Relaxed surfaces of CdSnP2 (I-42d)

Miller indices refer to the conventional cell with roughly a = 5.9 Å, c = 11.6 Å. A slab's termination, or an adsorbate's site, needn't be the most stable one. Unless it was free, the lattice is the bulk crystal's, which may come from another functional.

A (110) slab with S added as an adsorbate (Cd4P8SSn4), relaxed in r2SCAN+rVV10 with the first 8 atoms held:
17
Lattice="7.1292 0 0 -2.2321 6.7707 0 0 0 20.7068" pbc="T T F"
P -1.094 5.878 5.576
P 3.642 2.623 5.853
Cd 3.302 0.115 6.385
Sn 5.859 3.632 6.45
Cd -2.099 6.618 7.856
Sn 2.539 3.329 7.996
P 0.172 2.431 8.09
P 2.588 5.849 8.127
P 3.652 2.424 10.086
Cd -1.02 3.297 10.182
P -0.997 5.902 10.162
Sn 1.428 6.664 10.247
Sn 6.98 0.442 11.826
Cd 3.41 3.839 12.167
P 0.064 2.846 12.502
P 2.542 6.189 12.458
S 5.503 3.268 13.614

A (110) slab with S added as an adsorbate (Cd4P8SSn4), relaxed in r2SCAN+rVV10 with the first 8 atoms held:
17
Lattice="7.1292 0 0 -2.2321 6.7707 0 0 0 20.7068" pbc="T T F"
P -1.094 5.878 5.576
P 3.642 2.623 5.853
Cd 3.302 0.115 6.385
Sn 5.859 3.632 6.45
Cd -2.099 6.618 7.856
Sn 2.539 3.329 7.996
P 0.172 2.431 8.09
P 2.588 5.849 8.127
P 3.661 2.437 10.103
P -0.967 5.847 10.117
Cd -1.041 3.259 10.221
Sn 1.43 6.675 10.244
Sn 7.042 0.175 11.931
Cd 2.617 3.657 12.061
P 0.169 2.631 12.43
P 2.491 6.152 12.476
S 5.759 3.397 13.489
